Relaxed structures from a DFT study of Ca on Ga's site in Ga2O3 (C2/m)

They can include metastable forms and reference structures, such as a clean host or a free molecule. Learned potentials proposed many of the starting structures, and made any amorphous part.

A periodic cell (1 Ca, 67 Ga and 102 O atoms, charge -1), relaxed in DD-r2SCAN (26.5% exact exchange):
170
Lattice="-3.3153 -4.5262 -11.2031 -1.3831 -12.0698 5.6015 -10.7797 6.0349 -5.6015" pbc="T T T"
Ga -13.396 1.505 -15.152
O -12.939 -4.534 -13.403
O -12.956 -1.51 -13.396
O -12.937 1.513 -13.391
Ga -10.098 -3.03 -12.855
Ga -10.097 -0.014 -12.855
O -9.101 -4.532 -12.582
O -9.119 -1.525 -12.562
Ga -13.289 -6.042 -12.25
Ga -13.297 -3.024 -12.251
Ga -13.293 0.002 -12.241
O -11.413 -6.046 -11.574
O -5.328 -4.524 -11.564
O -11.433 -3.014 -11.574
O -11.429 -0.01 -11.563
O -13.45 -7.548 -10.859
O -7.367 -6.03 -10.863
O -13.465 -4.524 -10.862
O -13.473 -1.508 -10.851
O -7.378 -3.029 -10.835
Ga -11.602 -10.582 -10.183
Ga -11.574 -7.546 -10.16
Ga -11.601 -4.51 -10.188
Ga -5.481 -3.011 -10.172
Ga -11.6 -1.502 -10.17
Ga -11.601 1.511 -10.159
Ga -5.501 -6.033 -10.149
O -9.719 -4.496 -9.897
O -9.67 -7.544 -9.768
O -3.599 -6.037 -9.844
O -9.706 -1.504 -9.843
O -9.715 1.498 -9.831
Ga -8.706 -9.103 -9.583
Ga -8.707 -5.985 -9.587
Ga -8.711 0 -9.559
Ga -8.715 -3.011 -9.548
O -11.978 -9.082 -9.059
O -11.978 -6.008 -9.061
O -11.949 -12.086 -9.014
O -5.836 -7.542 -8.991
O -5.787 -4.507 -9.03
O -11.948 -3.006 -9.021
O -5.829 -1.509 -9.013
O -11.951 0.003 -9.015
O -11.927 3.027 -9.006
O -8.116 -9.323 -7.914
O -8.116 -5.768 -7.918
O -8.268 -12.135 -7.782
O -8.265 -2.954 -7.792
O -8.257 0.018 -7.796
Ga -5.404 -10.571 -7.254
Ga -11.577 -9.089 -7.284
Ga -11.577 -6 -7.285
Ga -5.404 -4.521 -7.257
Ga -11.483 -3.007 -7.259
Ga -5.394 -1.505 -7.251
Ga -11.487 0.008 -7.257
Ga -5.39 -13.581 -7.249
Ga -5.358 -7.544 -7.222
Ga -11.479 3.02 -7.245
O -4.4 -12.077 -6.974
O -10.519 -10.562 -6.983
O -4.395 -9.073 -6.981
O -10.74 -7.544 -7.032
O -4.393 -6.015 -6.979
O -10.518 -4.527 -6.99
O -4.407 -3.011 -6.968
O -10.502 -1.496 -6.973
O -10.497 1.51 -6.966
O -10.49 4.525 -6.968
Ca -8.615 -7.545 -6.734
Ga -8.602 -13.606 -6.619
Ga -8.594 -10.607 -6.636
Ga -8.593 -4.482 -6.643
Ga -2.53 -3.019 -6.625
Ga -8.603 -1.48 -6.636
Ga -8.6 1.516 -6.64
O -6.709 -13.598 -5.953
O -6.715 -1.485 -5.96
O -6.719 1.51 -5.956
O -6.689 -10.616 -5.94
O -12.843 -9.082 -5.934
O -12.84 -6.002 -5.933
O -6.691 -4.475 -5.947
O -6.55 -7.546 -5.839
O -8.76 -2.977 -5.251
O -8.762 -12.114 -5.238
O -8.731 -9.233 -5.172
O -8.732 -5.857 -5.175
O -2.693 -4.531 -5.24
O -2.679 -1.504 -5.236
O -8.765 0.01 -5.247
O -8.764 3.01 -5.246
Ga -6.867 -12.071 -4.56
Ga -6.878 -9.059 -4.553
Ga -12.95 -7.543 -4.566
Ga -6.882 -6.031 -4.555
Ga -6.876 -3.015 -4.571
Ga -6.885 -0.001 -4.568
Ga -6.895 3.01 -4.564
O -11.042 -7.544 -4.254
O -11.067 -1.515 -4.25
O -4.965 -15.084 -4.239
O -4.965 -12.086 -4.225
O -4.977 -9.072 -4.196
O -4.984 -6.021 -4.199
O -11.091 -4.516 -4.232
O -4.98 -3 -4.228
O -4.992 0.006 -4.23
O -11.071 1.509 -4.244
Ga -10.081 -9.077 -3.956
Ga -4.019 -7.544 -3.953
Ga -10.079 -6.013 -3.956
Ga -10.083 -3.022 -3.963
Ga -10.096 -0.003 -3.956
Ga -10.086 3.015 -3.954
Ga -3.974 -13.585 -3.943
Ga -3.99 -10.573 -3.942
Ga -4.01 -4.515 -3.943
Ga -3.998 -1.497 -3.946
O -7.184 -10.583 -3.39
O -7.257 -7.545 -3.392
O -7.187 -4.502 -3.397
O -7.224 -1.507 -3.417
O -7.237 1.501 -3.413
O -3.533 -13.58 -2.175
O -3.543 -10.567 -2.174
O -9.649 -9.055 -2.186
O -3.552 -7.543 -2.187
O -9.642 -6.031 -2.188
O -3.539 -4.516 -2.187
O -9.629 -3.022 -2.201
O -3.539 -1.509 -2.189
O -3.552 1.494 -2.182
Ga -6.773 -1.513 -1.658
Ga -6.764 -10.56 -1.633
Ga -6.777 -7.539 -1.644
Ga -6.76 -4.52 -1.642
O -5.783 -6.035 -1.363
O -11.867 -4.527 -1.367
O -5.786 -12.073 -1.344
O -5.789 -9.046 -1.346
O -5.782 -3.01 -1.333
Ga -3.907 -12.07 -1.018
Ga -3.897 -9.047 -1.032
Ga -9.981 -7.543 -1.05
Ga -3.888 -6.033 -1.042
Ga -9.971 -4.523 -1.042
Ga -3.883 -3.015 -1.034
Ga -3.887 -0.008 -1.034
O -2.028 -9.042 -0.358
O -8.114 -7.554 -0.364
O -2.025 -6.033 -0.363
O -8.094 -4.521 -0.364
O -2.016 -3.014 -0.343
O -10.151 -6.049 0.344
O -4.055 -4.525 0.341
O -4.077 -10.544 0.372
O -4.065 -7.538 0.369
Ga -2.2 -10.558 1.048
Ga -2.184 -7.55 1.032
Ga -2.193 -4.526 1.054
O -6.404 -6.067 1.316
O -6.388 -9.054 1.37
Ga -5.398 -10.553 1.662
Ga -5.395 -7.548 1.662
O -2.526 -12.076 2.195
O -2.536 -9.052 2.194
O -2.479 -6.053 2.176
Ga -2.072 -12.069 3.954

A periodic cell (1 Ca, 67 Ga and 102 O atoms, charge -1), relaxed in r2SCAN:
170
Lattice="-3.3555 -4.5596 -11.2827 -1.3864 -12.1589 5.6413 -10.8701 6.0794 -5.6413" pbc="T T T"
Ga -13.519 1.517 -15.257
O -13.048 -4.568 -13.498
O -13.065 -1.522 -13.49
O -13.046 1.525 -13.485
Ga -10.193 -3.052 -12.948
Ga -10.192 -0.012 -12.949
O -9.188 -4.564 -12.673
O -9.206 -1.535 -12.654
Ga -13.407 -6.087 -12.338
Ga -13.416 -3.047 -12.339
Ga -13.412 0.002 -12.329
O -11.515 -6.09 -11.654
O -11.536 -3.037 -11.654
O -5.384 -4.557 -11.643
O -11.532 -0.009 -11.643
O -13.568 -7.604 -10.939
O -7.438 -6.075 -10.942
O -13.584 -4.558 -10.942
O -7.45 -3.051 -10.914
O -13.592 -1.52 -10.931
Ga -11.704 -10.66 -10.254
Ga -11.704 -4.544 -10.259
Ga -11.675 -7.602 -10.232
Ga -5.555 -6.078 -10.22
Ga -5.536 -3.033 -10.243
Ga -11.702 -1.513 -10.241
Ga -11.704 1.522 -10.23
O -9.807 -4.529 -9.965
O -3.639 -6.082 -9.913
O -9.794 -1.514 -9.912
O -9.802 1.51 -9.9
O -9.757 -7.6 -9.831
Ga -8.786 -6.029 -9.651
Ga -8.785 -9.172 -9.647
Ga -8.796 -3.032 -9.614
Ga -8.791 0.001 -9.626
O -12.062 -12.175 -9.079
O -12.09 -9.148 -9.123
O -5.901 -7.597 -9.055
O -12.09 -6.054 -9.125
O -5.851 -4.54 -9.095
O -12.061 -3.028 -9.086
O -5.895 -1.52 -9.078
O -12.064 0.003 -9.08
O -12.041 3.05 -9.07
O -8.179 -9.388 -7.968
O -8.179 -5.814 -7.972
O -8.322 0.018 -7.851
O -8.333 -12.223 -7.837
O -8.33 -2.977 -7.847
Ga -5.44 -13.681 -7.303
Ga -5.455 -10.649 -7.308
Ga -11.675 -9.153 -7.337
Ga -5.41 -7.599 -7.274
Ga -11.674 -6.047 -7.338
Ga -5.455 -4.554 -7.31
Ga -11.58 -3.031 -7.313
Ga -5.445 -1.516 -7.305
Ga -11.585 0.007 -7.311
Ga -11.577 3.042 -7.299
O -10.826 -7.6 -7.079
O -4.443 -12.166 -7.025
O -10.609 -10.638 -7.035
O -4.439 -9.14 -7.032
O -4.436 -6.06 -7.03
O -10.607 -4.562 -7.042
O -4.45 -3.033 -7.018
O -10.593 -1.509 -7.025
O -10.588 1.521 -7.018
O -10.58 4.558 -7.02
Ca -8.688 -7.601 -6.787
Ga -8.677 -13.706 -6.668
Ga -8.669 -10.684 -6.685
Ga -8.669 -4.517 -6.693
Ga -2.559 -3.041 -6.673
Ga -8.678 -1.492 -6.685
Ga -8.675 1.527 -6.689
O -6.768 -13.697 -5.993
O -6.75 -10.691 -5.981
O -12.948 -9.148 -5.974
O -12.945 -6.047 -5.973
O -6.752 -4.512 -5.988
O -6.775 -1.498 -6
O -6.779 1.52 -5.997
O -6.612 -7.602 -5.88
O -8.837 -12.201 -5.278
O -2.722 -4.564 -5.279
O -8.835 -3.001 -5.291
O -2.707 -1.515 -5.275
O -8.84 0.009 -5.287
O -8.839 3.032 -5.286
O -8.806 -9.295 -5.213
O -8.807 -5.906 -5.216
Ga -6.926 -12.16 -4.591
Ga -6.938 -9.126 -4.585
Ga -13.056 -7.598 -4.597
Ga -6.942 -6.076 -4.588
Ga -6.935 -3.038 -4.603
Ga -6.944 -0.001 -4.599
Ga -6.954 3.033 -4.596
O -5.008 -15.194 -4.268
O -5.009 -12.175 -4.254
O -11.133 -7.6 -4.281
O -11.182 -4.55 -4.261
O -5.025 -3.023 -4.256
O -11.157 -1.527 -4.279
O -5.036 0.005 -4.258
O -11.161 1.52 -4.273
O -5.021 -9.139 -4.225
O -5.029 -6.066 -4.227
Ga -4.009 -13.685 -3.969
Ga -4.026 -10.651 -3.967
Ga -10.163 -9.143 -3.983
Ga -4.055 -7.6 -3.979
Ga -10.16 -6.058 -3.983
Ga -4.046 -4.549 -3.969
Ga -10.166 -3.045 -3.99
Ga -4.034 -1.508 -3.971
Ga -10.179 -0.004 -3.982
Ga -10.169 3.037 -3.98
O -7.253 -10.66 -3.415
O -7.327 -7.601 -3.417
O -7.256 -4.535 -3.422
O -7.293 -1.519 -3.442
O -7.307 1.512 -3.438
O -3.554 -13.68 -2.19
O -3.565 -10.644 -2.189
O -9.717 -9.122 -2.202
O -3.574 -7.599 -2.202
O -9.709 -6.076 -2.203
O -3.56 -4.549 -2.202
O -9.697 -3.044 -2.217
O -3.56 -1.521 -2.204
O -3.573 1.506 -2.197
Ga -6.832 -7.595 -1.659
Ga -6.814 -4.554 -1.657
Ga -6.827 -1.524 -1.672
Ga -6.818 -10.638 -1.647
O -5.833 -12.162 -1.356
O -5.836 -9.112 -1.357
O -5.829 -6.079 -1.374
O -11.96 -4.56 -1.378
O -5.829 -3.032 -1.343
Ga -10.059 -7.599 -1.059
Ga -3.92 -6.077 -1.05
Ga -10.049 -4.557 -1.051
Ga -3.938 -12.158 -1.026
Ga -3.929 -9.113 -1.041
Ga -3.915 -3.037 -1.042
Ga -3.919 -0.008 -1.042
O -2.043 -9.11 -0.359
O -8.177 -7.61 -0.364
O -2.04 -6.078 -0.363
O -8.156 -4.555 -0.364
O -2.032 -3.036 -0.343
O -10.229 -6.093 0.344
O -4.087 -4.558 0.342
O -4.108 -10.622 0.372
O -4.096 -7.594 0.369
Ga -2.199 -7.606 1.04
Ga -2.215 -10.636 1.056
Ga -2.208 -4.56 1.063
O -6.452 -6.112 1.328
O -6.436 -9.122 1.381
Ga -5.438 -10.632 1.676
Ga -5.434 -7.604 1.676
O -2.552 -12.165 2.21
O -2.561 -9.118 2.209
O -2.502 -6.097 2.19
Ga -2.083 -12.158 3.98

The perfect supercell (68 Ga and 102 O atoms), relaxed in HSEsol:
170
Lattice="-3.3306 -4.5281 -11.1936 -1.3762 -12.0749 5.5968 -10.7897 6.0374 -5.5968" pbc="T T T"
Ga -13.427 1.509 -15.141
O -12.964 -4.528 -13.38
O -12.964 -1.51 -13.38
O -12.964 1.509 -13.38
Ga -10.108 -3.019 -12.842
Ga -10.108 0 -12.842
O -9.123 -4.528 -12.555
O -9.123 -1.509 -12.555
Ga -13.31 -6.038 -12.23
Ga -13.31 -3.019 -12.231
Ga -13.31 0 -12.231
O -11.436 -6.038 -11.549
O -5.354 -4.528 -11.549
O -11.436 -3.019 -11.549
O -11.436 0 -11.549
O -13.475 -7.547 -10.838
O -7.392 -6.037 -10.838
O -13.475 -4.528 -10.838
O -7.392 -3.019 -10.838
O -13.475 -1.509 -10.838
Ga -11.601 -10.565 -10.156
Ga -11.601 -7.547 -10.156
Ga -5.518 -6.037 -10.156
Ga -11.601 -4.528 -10.156
Ga -5.518 -3.019 -10.156
Ga -11.601 -1.509 -10.156
Ga -11.601 1.509 -10.156
O -9.705 -7.547 -9.831
O -3.622 -6.038 -9.831
O -9.705 -4.528 -9.831
O -9.705 -1.51 -9.831
O -9.705 1.509 -9.831
Ga -8.72 -9.056 -9.545
Ga -8.72 -6.038 -9.545
Ga -8.72 -3.019 -9.545
Ga -8.72 0 -9.545
O -11.947 -12.075 -9.006
O -11.947 -9.056 -9.006
O -5.864 -7.547 -9.006
O -11.947 -6.037 -9.006
O -5.864 -4.528 -9.006
O -11.947 -3.019 -9.006
O -5.864 -1.509 -9.006
O -11.947 0 -9.006
O -11.947 3.019 -9.006
O -8.258 -12.075 -7.783
O -8.258 -9.056 -7.783
O -8.258 -6.038 -7.783
O -8.258 -3.019 -7.783
O -8.258 0 -7.783
Ga -5.402 -13.584 -7.245
Ga -5.402 -10.566 -7.245
Ga -11.485 -9.056 -7.245
Ga -5.402 -7.547 -7.245
Ga -11.485 -6.037 -7.245
Ga -5.402 -4.528 -7.245
Ga -11.485 -3.019 -7.245
Ga -5.402 -1.509 -7.245
Ga -11.485 0 -7.245
Ga -11.485 3.019 -7.245
O -4.417 -12.075 -6.959
O -10.5 -10.565 -6.959
O -4.417 -9.056 -6.959
O -10.5 -7.547 -6.959
O -4.417 -6.037 -6.959
O -10.5 -4.528 -6.959
O -4.416 -3.019 -6.959
O -10.5 -1.509 -6.959
O -10.5 1.509 -6.959
O -10.5 4.528 -6.959
Ga -8.603 -13.585 -6.634
Ga -8.603 -10.566 -6.634
Ga -8.603 -7.547 -6.634
Ga -8.603 -4.528 -6.634
Ga -2.52 -3.019 -6.634
Ga -8.603 -1.51 -6.634
Ga -8.603 1.509 -6.634
O -6.73 -13.584 -5.952
O -6.73 -10.566 -5.952
O -12.813 -9.056 -5.952
O -6.73 -7.547 -5.952
O -12.813 -6.038 -5.952
O -6.73 -4.528 -5.952
O -6.73 -1.509 -5.952
O -6.73 1.509 -5.952
O -8.768 -12.075 -5.241
O -8.768 -9.056 -5.241
O -8.768 -6.037 -5.241
O -2.685 -4.528 -5.241
O -8.768 -3.019 -5.241
O -2.685 -1.509 -5.241
O -8.768 0 -5.241
O -8.768 3.019 -5.241
Ga -6.894 -12.075 -4.559
Ga -6.895 -9.056 -4.559
Ga -12.978 -7.547 -4.559
Ga -6.895 -6.037 -4.559
Ga -6.894 -3.019 -4.559
Ga -6.894 0 -4.559
Ga -6.894 3.019 -4.559
O -4.998 -15.094 -4.234
O -4.998 -12.075 -4.234
O -4.998 -9.056 -4.234
O -11.081 -7.547 -4.234
O -4.998 -6.038 -4.234
O -11.081 -4.528 -4.234
O -4.998 -3.019 -4.234
O -11.081 -1.51 -4.234
O -4.998 0 -4.234
O -11.081 1.509 -4.234
Ga -4.013 -13.584 -3.948
Ga -4.013 -10.566 -3.948
Ga -10.096 -9.056 -3.948
Ga -4.013 -7.547 -3.948
Ga -10.096 -6.038 -3.948
Ga -4.013 -4.528 -3.948
Ga -10.096 -3.019 -3.948
Ga -4.013 -1.51 -3.948
Ga -10.096 0 -3.948
Ga -10.096 3.019 -3.948
O -7.24 -10.566 -3.409
O -7.24 -7.547 -3.409
O -7.24 -4.528 -3.409
O -7.24 -1.509 -3.409
O -7.24 1.509 -3.409
O -3.551 -13.584 -2.187
O -3.551 -10.566 -2.187
O -9.634 -9.056 -2.187
O -3.551 -7.547 -2.186
O -9.634 -6.038 -2.187
O -3.551 -4.528 -2.186
O -9.634 -3.019 -2.186
O -3.551 -1.51 -2.187
O -3.551 1.509 -2.186
Ga -6.778 -10.566 -1.648
Ga -6.778 -7.547 -1.648
Ga -6.778 -4.528 -1.648
Ga -6.778 -1.509 -1.648
O -5.793 -12.075 -1.362
O -5.793 -9.056 -1.362
O -5.793 -6.037 -1.362
O -11.876 -4.528 -1.362
O -5.793 -3.019 -1.362
Ga -3.896 -12.075 -1.037
Ga -3.896 -9.056 -1.037
Ga -9.979 -7.547 -1.037
Ga -3.896 -6.038 -1.037
Ga -9.979 -4.528 -1.037
Ga -3.897 -3.019 -1.037
Ga -3.897 0 -1.037
O -2.023 -9.056 -0.355
O -8.106 -7.547 -0.355
O -2.023 -6.038 -0.355
O -8.106 -4.528 -0.355
O -2.023 -3.019 -0.355
O -4.061 -10.566 0.356
O -4.061 -7.547 0.356
O -10.144 -6.037 0.356
O -4.061 -4.528 0.356
Ga -2.188 -10.566 1.038
Ga -2.188 -7.547 1.038
Ga -2.188 -4.528 1.038
O -6.374 -9.056 1.363
O -6.374 -6.037 1.363
Ga -5.389 -10.566 1.649
Ga -5.389 -7.547 1.649
O -2.534 -12.075 2.187
O -2.533 -9.056 2.187
O -2.533 -6.037 2.187
Ga -2.071 -12.075 3.949

A periodic cell (1 Ca, 67 Ga and 102 O atoms, charge +1, net moment 2 μB), relaxed in HSEsol:
170
Lattice="-3.3306 -4.5281 -11.1936 -1.3762 -12.0749 5.5968 -10.7897 6.0374 -5.5968" pbc="T T T"
Ga -13.423 -1.501 -15.126
Ga -13.421 1.509 -15.147
O -12.963 -4.526 -13.386
O -12.931 -1.523 -13.374
O -12.957 1.514 -13.389
Ga -10.103 -3.026 -12.844
Ga -10.114 -0.014 -12.85
O -9.117 -1.517 -12.575
O -9.128 -4.533 -12.478
Ga -13.316 -6.03 -12.239
Ga -13.296 -3.028 -12.223
Ga -13.276 -0.002 -12.237
O -11.437 -0.001 -11.553
O -11.421 -6.031 -11.542
O -5.341 -4.516 -11.549
O -11.409 -3.051 -11.526
O -13.477 -7.542 -10.858
O -7.369 -6.026 -10.9
O -7.382 -3.027 -10.872
O -13.463 -4.533 -10.838
O -13.459 -1.53 -10.836
Ga -11.617 -10.573 -10.165
Ga -11.624 -7.568 -10.179
Ga -5.514 -5.984 -10.172
Ga -11.589 -4.535 -10.16
Ga -11.603 -1.501 -10.161
Ga -11.608 1.512 -10.154
Ga -5.513 -3.001 -10.149
O -9.738 -7.59 -9.874
O -9.726 -1.487 -9.887
O -3.639 -6.039 -9.803
O -9.722 1.506 -9.831
Ga -8.721 -6.113 -9.696
O -9.665 -4.555 -9.577
Ga -8.698 -2.96 -9.587
Ga -8.734 -9.082 -9.527
Ga -8.726 0.003 -9.536
O -11.97 -12.075 -9.01
O -11.96 -9.062 -9.013
O -11.951 -6.042 -9.018
O -5.862 -4.51 -8.984
O -11.938 -3.033 -9.007
O -5.813 -1.49 -9.025
O -11.964 0.002 -9.006
O -11.954 3.022 -8.996
O -5.979 -7.467 -8.935
O -7.945 -6.439 -8.032
O -8.112 -2.74 -7.915
O -8.246 -12.103 -7.787
O -8.276 -9.144 -7.769
O -8.284 0.068 -7.777
Ga -11.47 -9.072 -7.255
Ga -5.422 -1.502 -7.253
Ga -5.397 -13.573 -7.238
Ga -5.411 -10.558 -7.238
Ga -5.373 -7.543 -7.18
Ga -11.624 -6.117 -7.249
Ga -5.312 -4.517 -7.23
Ga -11.612 -2.946 -7.237
Ga -11.494 0.017 -7.248
Ga -11.501 3.029 -7.231
O -4.417 -12.062 -6.967
O -10.504 -10.585 -6.957
O -4.402 -9.059 -6.976
O -10.479 -7.529 -7.014
O -4.366 -6.053 -6.971
O -4.38 -2.98 -6.977
O -10.529 -1.509 -6.968
O -10.527 1.525 -6.93
O -10.514 4.533 -6.946
Ca -8.527 -4.553 -6.835
O -10.758 -4.537 -6.763
Ga -8.597 -13.599 -6.64
Ga -8.608 -10.627 -6.612
Ga -8.581 -7.681 -6.578
Ga -2.497 -3.008 -6.642
Ga -8.599 -1.458 -6.64
Ga -8.623 1.541 -6.621
O -6.723 -13.588 -5.959
O -12.8 -9.049 -5.959
O -6.723 -10.582 -5.938
O -6.696 -7.607 -5.92
O -12.875 -6.062 -5.927
O -6.543 -4.549 -5.87
O -6.708 -1.462 -5.937
O -6.743 1.53 -5.941
O -8.718 -6.208 -5.259
O -8.769 -12.095 -5.234
O -8.771 -9.112 -5.22
O -2.679 -4.522 -5.248
O -8.726 -2.891 -5.234
O -2.692 -1.511 -5.24
O -8.795 0.042 -5.234
O -8.786 3.031 -5.236
Ga -6.875 -12.068 -4.562
Ga -6.861 -6.043 -4.556
Ga -6.88 -3.021 -4.574
Ga -6.909 0 -4.56
Ga -6.914 3.018 -4.556
Ga -6.873 -9.07 -4.525
Ga -12.993 -7.553 -4.547
O -11 -4.523 -4.503
O -4.986 -15.097 -4.258
O -11.089 -7.556 -4.269
O -4.978 -12.073 -4.238
O -4.974 -9.069 -4.223
O -4.968 -6.06 -4.202
O -4.992 -3.019 -4.201
O -11.104 -1.487 -4.242
O -5.014 0.001 -4.211
O -11.138 1.546 -4.189
Ga -4.011 -13.587 -3.951
Ga -10.043 -6.088 -4.009
Ga -4.007 -4.532 -3.954
Ga -10.045 -2.953 -3.992
Ga -4.022 -1.506 -3.958
Ga -3.991 -10.574 -3.936
Ga -10.115 -9.068 -3.942
Ga -3.986 -7.564 -3.932
Ga -10.126 0.029 -3.947
O -7.237 -10.572 -3.4
O -7.221 -7.554 -3.396
O -7.273 -4.535 -3.414
O -7.231 -1.504 -3.404
O -7.244 1.505 -3.402
O -3.518 -13.57 -2.196
O -3.535 -10.566 -2.17
O -9.654 -9.034 -2.186
O -3.527 -7.559 -2.169
O -9.682 -6.02 -2.235
O -3.537 -4.53 -2.183
O -9.666 -3.016 -2.219
O -3.52 -1.503 -2.205
O -3.539 1.507 -2.207
Ga -6.78 -4.522 -1.663
Ga -6.774 -1.507 -1.66
Ga -6.8 -10.562 -1.637
Ga -6.783 -7.537 -1.638
O -5.807 -12.066 -1.359
O -5.809 -9.053 -1.354
O -5.793 -6.028 -1.357
O -11.86 -4.516 -1.408
O -5.788 -3.015 -1.364
Ga -9.979 -4.522 -1.06
Ga -3.89 -3.017 -1.07
Ga -3.879 0.008 -1.073
Ga -3.939 -12.081 -1.037
Ga -3.939 -9.054 -1.026
Ga -9.991 -7.53 -1.05
Ga -3.907 -6.04 -1.04
O -8.126 -7.532 -0.365
O -2.037 -6.029 -0.352
O -8.123 -4.532 -0.381
O -2.087 -9.032 -0.323
O -2.029 -3.012 -0.311
O -10.157 -6.035 0.333
O -4.095 -10.562 0.36
O -4.083 -7.532 0.37
O -4.073 -4.51 0.372
Ga -2.249 -10.561 1.018
Ga -2.22 -4.547 1.006
Ga -2.214 -7.536 1.055
O -6.398 -9.049 1.359
O -6.398 -6.046 1.36
Ga -5.426 -10.558 1.645
Ga -5.412 -7.548 1.656
O -2.482 -12.051 2.183
O -2.491 -9.071 2.185
O -2.553 -6.02 2.194
Ga -2.059 -12.062 3.952

A periodic cell (1 Ca, 67 Ga and 102 O atoms, net moment 1 μB), relaxed in HSEsol:
170
Lattice="-3.3306 -4.5281 -11.1936 -1.3762 -12.0749 5.5968 -10.7897 6.0374 -5.5968" pbc="T T T"
Ga -13.427 1.504 -15.142
O -12.943 -4.535 -13.384
O -12.966 -1.508 -13.384
O -12.944 1.517 -13.385
Ga -10.114 -3.029 -12.844
Ga -10.103 -0.005 -12.848
O -9.117 -4.533 -12.572
O -9.133 -1.521 -12.548
Ga -13.3 -6.043 -12.236
Ga -13.295 -3.021 -12.237
Ga -13.298 0.009 -12.236
O -11.423 -6.056 -11.552
O -5.348 -4.528 -11.553
O -11.444 -3.015 -11.556
O -11.432 0.001 -11.552
O -13.473 -7.55 -10.855
O -7.383 -6.041 -10.868
O -13.477 -4.531 -10.855
O -7.395 -3.034 -10.827
O -13.481 -1.503 -10.844
Ga -11.641 -10.59 -10.181
Ga -11.605 -7.549 -10.152
Ga -11.615 -4.515 -10.171
Ga -5.498 -3.015 -10.159
Ga -11.614 -1.503 -10.154
Ga -5.519 -6.025 -10.146
Ga -11.616 1.511 -10.148
O -9.732 -4.502 -9.888
O -3.621 -6.043 -9.835
O -9.725 -1.51 -9.828
O -9.72 1.501 -9.843
Ga -8.755 -9.115 -9.725
O -9.678 -7.556 -9.717
Ga -8.709 -5.981 -9.584
Ga -8.731 -3.015 -9.535
Ga -8.744 -0.006 -9.527
O -11.997 -9.085 -9.054
O -11.965 -12.088 -9.007
O -5.872 -7.537 -8.983
O -11.992 -6.019 -9.048
O -5.815 -4.509 -9.022
O -11.972 -3.011 -9.011
O -5.851 -1.517 -8.995
O -11.961 0.004 -8.998
O -11.94 3.029 -9.004
O -8.027 -9.415 -8.02
O -8.119 -5.775 -7.912
O -8.283 -12.145 -7.757
O -8.28 -2.956 -7.779
O -8.273 0.016 -7.775
Ga -11.595 -9.085 -7.281
Ga -11.575 -6.016 -7.274
Ga -5.419 -4.519 -7.25
Ga -11.5 -3.015 -7.251
Ga -5.41 -13.583 -7.243
Ga -5.388 -10.566 -7.201
Ga -5.341 -7.535 -7.223
Ga -5.406 -1.507 -7.232
Ga -11.502 0.005 -7.235
Ga -11.481 3.025 -7.247
O -4.41 -12.078 -6.98
O -10.489 -10.547 -7.012
O -4.387 -9.07 -6.975
O -10.715 -7.559 -7.03
O -4.394 -6.006 -6.972
O -10.531 -4.533 -6.982
O -4.418 -3.013 -6.956
O -10.501 4.532 -6.965
O -10.527 -1.502 -6.94
O -10.514 1.51 -6.946
Ca -8.595 -7.549 -6.761
Ga -8.612 -13.639 -6.609
Ga -8.612 -4.484 -6.639
Ga -2.538 -3.021 -6.625
Ga -8.622 -1.485 -6.621
Ga -8.612 1.521 -6.633
Ga -8.615 -10.695 -6.544
O -6.724 -13.598 -5.939
O -6.714 -10.616 -5.932
O -12.848 -9.085 -5.931
O -6.559 -7.566 -5.855
O -12.847 -6.011 -5.929
O -6.712 -4.481 -5.941
O -6.734 -1.49 -5.946
O -6.736 1.511 -5.949
O -8.775 -12.136 -5.207
O -8.741 -9.236 -5.217
O -8.745 -5.889 -5.2
O -2.693 -4.534 -5.243
O -8.79 -2.973 -5.239
O -2.685 -1.507 -5.24
O -8.781 0.009 -5.236
O -8.779 3.01 -5.246
Ga -12.959 -7.543 -4.564
Ga -6.894 -6.035 -4.565
Ga -6.897 -3.014 -4.566
Ga -6.899 -0.002 -4.557
Ga -6.909 3.009 -4.561
Ga -6.869 -12.09 -4.528
Ga -6.877 -9.062 -4.547
O -11.048 -7.542 -4.259
O -4.978 -15.092 -4.239
O -4.971 -12.088 -4.23
O -4.978 -9.08 -4.201
O -4.998 -6.032 -4.2
O -11.108 -4.508 -4.231
O -4.997 -3.008 -4.221
O -11.131 -1.48 -4.201
O -5.004 0.001 -4.233
O -11.1 1.506 -4.213
Ga -10.088 -9.073 -3.969
Ga -4.021 -7.55 -3.954
Ga -10.088 -6.006 -3.962
Ga -4.02 -4.523 -3.958
Ga -10.123 -3 -3.956
Ga -4.011 -1.503 -3.957
Ga -3.986 -13.594 -3.94
Ga -3.987 -10.58 -3.934
Ga -10.097 0.004 -3.941
Ga -10.098 3.016 -3.95
O -7.205 -10.582 -3.391
O -7.273 -7.552 -3.402
O -7.217 -4.511 -3.408
O -7.239 -1.51 -3.409
O -7.253 1.503 -3.409
O -3.53 -13.587 -2.177
O -3.539 -10.573 -2.17
O -9.652 -9.059 -2.197
O -3.549 -7.549 -2.185
O -9.64 -6.026 -2.193
O -3.526 -4.525 -2.203
O -9.636 -3.015 -2.201
O -3.535 -1.509 -2.202
O -3.546 1.488 -2.184
Ga -6.787 -7.541 -1.651
Ga -6.779 -4.521 -1.661
Ga -6.773 -1.514 -1.655
Ga -6.772 -10.563 -1.631
O -5.794 -6.032 -1.359
O -11.879 -4.521 -1.372
O -5.791 -12.076 -1.349
O -5.797 -9.046 -1.35
O -5.789 -3.02 -1.32
Ga -9.986 -7.544 -1.063
Ga -3.894 -6.037 -1.069
Ga -3.879 -3.01 -1.072
Ga -3.908 -12.08 -1.021
Ga -3.907 -9.059 -1.036
Ga -9.982 -4.521 -1.048
Ga -3.889 -0.013 -1.04
O -2.04 -9.041 -0.352
O -8.124 -7.557 -0.367
O -8.096 -4.52 -0.359
O -2.032 -6.033 -0.322
O -2.017 -3.014 -0.35
O -10.161 -6.048 0.335
O -4.045 -4.521 0.295
O -4.079 -10.548 0.366
O -4.079 -7.528 0.373
Ga -2.207 -10.561 1.046
Ga -2.223 -7.554 1.021
Ga -2.19 -4.49 1.031
O -6.418 -6.081 1.321
O -6.393 -9.065 1.37
Ga -5.401 -10.567 1.657
Ga -5.404 -7.565 1.675
O -2.533 -12.078 2.189
O -2.56 -9.04 2.193
O -2.644 -5.973 2.241
Ga -2.07 -12.071 3.947
